Relaxed structures from a DFT study of the aqueous cleavage of the Si-N bond of SiF3-NHSi(OH)3 (a cluster model of silicon nitride) by HF with H3O⁺; 3 further explicit waters, its parts already together

They can include metastable forms and fragments. Learned potentials proposed many of the starting structures.

The reactants' complex (4 F, 14 H, 1 N, 7 O and 2 Si atoms, charge +1, singlet), relaxed in B3LYP-D4 in a continuum of water:
28
pbc="F F F"
O -0.197 1.165 -0.723
Si -0.57 1.907 0.698
O -0.241 3.502 0.74
O -2.167 1.701 0.92
N 0.437 1.229 1.929
Si 1.048 -0.314 2.117
F 2.543 -0.521 1.608
F 1.082 -0.76 3.643
F 0.179 -1.376 1.315
F 0.025 -2.751 -1.817
O -3.173 -0.847 0.423
O 2.235 -2.022 -1.391
O -1.592 -0.802 -1.631
O 2.322 0.684 -1.434
H 0.754 1.057 -1.005
H -0.824 4.125 0.281
H -2.57 0.81 0.799
H 0.656 1.873 2.695
H -2.972 -1.508 1.106
H 1.03 -2.417 -1.606
H -2.249 -0.946 -0.87
H -4.127 -0.921 0.256
H 2.29 -1.028 -1.389
H 2.533 -2.314 -0.514
H -0.978 -1.603 -1.695
H -1.022 -0.007 -1.337
H 2.972 1.052 -0.813
H 2.574 1.033 -2.305

The products' complex (4 F, 14 H, 1 N, 7 O and 2 Si atoms, charge +1, singlet), relaxed in B3LYP-D4 in a continuum of water:
28
pbc="F F F"
O -3.553 0.636 0.149
Si -1.953 0.786 0.243
O -1.158 0.002 -0.929
O -1.604 2.346 0.409
N -1.417 -0.038 1.788
Si 1.897 2.242 -1.542
F 0.958 2.724 -0.198
F 2.825 1.755 -2.853
F 3.2 2.921 -0.842
F 0.978 3.182 -2.5
O -0.896 -2.764 -0.856
O 1.386 -0.414 1.329
O 1.443 0.656 -1.212
O 0.921 -2.872 0.847
H -3.991 -0.221 0.031
H -0.2 0.22 -1.091
H -0.684 2.638 0.21
H -1.783 -0.997 1.876
H 2.132 -0.188 1.906
H -0.375 -0.122 1.816
H 1.841 -0.002 -1.806
H 1.154 -1.893 1.084
H -1.06 -1.805 -1.006
H 0.576 -3.303 1.65
H 1.548 0.025 0.461
H -0.623 -3.127 -1.714
H 0.147 -2.855 0.115
H -1.709 0.467 2.635

An intermediate (4 F, 14 H, 1 N, 7 O and 2 Si atoms, charge +1, singlet), relaxed in B3LYP-D4 in a continuum of water:
28
pbc="F F F"
O -1.226 -3.467 0.405
Si -1.017 -1.849 0.388
O -2.112 -1.031 1.312
O -1.351 -1.394 -1.175
N 0.468 -1.249 0.956
Si 2.019 -1.273 0.215
F 3.264 -2.148 0.792
F 2.443 -0.354 -1.09
F 1.557 -2.513 -0.832
F 2.516 0.061 1.224
O -1.334 1.21 -1.569
O 1.14 2.003 -1.686
O 1.011 2.194 0.906
O -1.541 1.677 1.009
H -0.869 -3.982 1.145
H -3.054 -1.247 1.241
H -0.993 -1.923 -1.906
H 0.379 -0.631 1.762
H 1.582 1.412 1.158
H -0.379 1.512 -1.743
H -1.333 0.196 -1.527
H -1.538 1.517 -0.627
H 1.455 2.683 -2.304
H 1.747 1.24 -1.756
H 1.102 2.276 -0.102
H 0.032 1.96 1.072
H -2.126 2.334 1.421
H -1.844 0.788 1.311

An intermediate (4 F, 14 H, 1 N, 7 O and 2 Si atoms, charge +1, singlet), relaxed in B3LYP-D4 in a continuum of water:
28
pbc="F F F"
O 2.45 -0.738 1.31
Si 1.963 -1.069 -0.199
O 1.315 0.157 -1.05
O 3.27 -1.726 -0.899
N 0.612 -2.251 -0.183
Si -1.155 -1.769 0.54
F -0.935 -2.834 1.799
F -1.815 -2.927 -0.46
F -2.635 -1.217 1.049
F -0.351 -0.53 1.447
O -2.702 1.687 -0.48
O -0.713 2.036 1.152
O 1.36 2.715 -0.25
O -1.252 -0.542 -0.885
H 1.772 -0.475 1.952
H 1.448 1.111 -0.805
H 0.897 -3.087 0.343
H 0.456 -2.606 -1.137
H -2.788 2.278 -1.246
H 3.313 -1.838 -1.861
H -3.585 1.644 -0.075
H -0.542 1.074 1.355
H -0.381 -0.121 -1.117
H 0.093 2.369 0.621
H 1.199 3.381 -0.94
H 2.123 3.038 0.258
H -1.901 0.206 -0.769
H -1.516 2.031 0.528

An intermediate (4 F, 14 H, 1 N, 7 O and 2 Si atoms, charge +1, singlet), relaxed in B3LYP-D4 in a continuum of water:
28
pbc="F F F"
O 1.583 -1.034 0.667
Si 1.318 -0.717 -0.917
O 1.579 0.842 -1.202
O 2.147 -1.671 -1.935
N -0.383 -1.111 -1.33
Si -1.357 -2.529 -0.426
F -0.031 -3.453 -0.575
F -2.178 -3.74 0.347
F -2.438 -2.469 -1.632
F -1.545 -1.518 0.826
O 0.075 0.126 2.706
O -1.974 1.275 -0.801
O -0.774 2.095 1.367
O 1.55 2.937 0.509
H 1.779 -1.94 0.953
H 1.592 1.567 -0.528
H 3.111 -1.592 -2.009
H -0.96 -0.251 -1.227
H -0.631 -0.51 2.903
H -0.416 -1.319 -2.337
H -0.488 1.265 1.93
H 0.649 -0.331 2.05
H -1.94 1.948 -1.501
H -2.918 1.079 -0.68
H -1.267 1.773 0.539
H 0.09 2.512 1.05
H 1.595 3.794 0.052
H 2.232 2.971 1.201
